Relaxed crystal structures

ZrP2O7 (Pnnm), relaxed in r2SCAN:
{"group": "Pnnm", "cell": {"a": 6.793, "b": 8.479, "c": 5.439}, "sites": [["Zr", "2a", 0, 0, 0], ["P", "4g", 0.1888, 0.3933, 0], ["O", "2c", 0, 0.5, 0], ["O", "4g", 0.1188, 0.2244, 0], ["O", "8h", 0.1982, 0.9331, 0.2692]]}
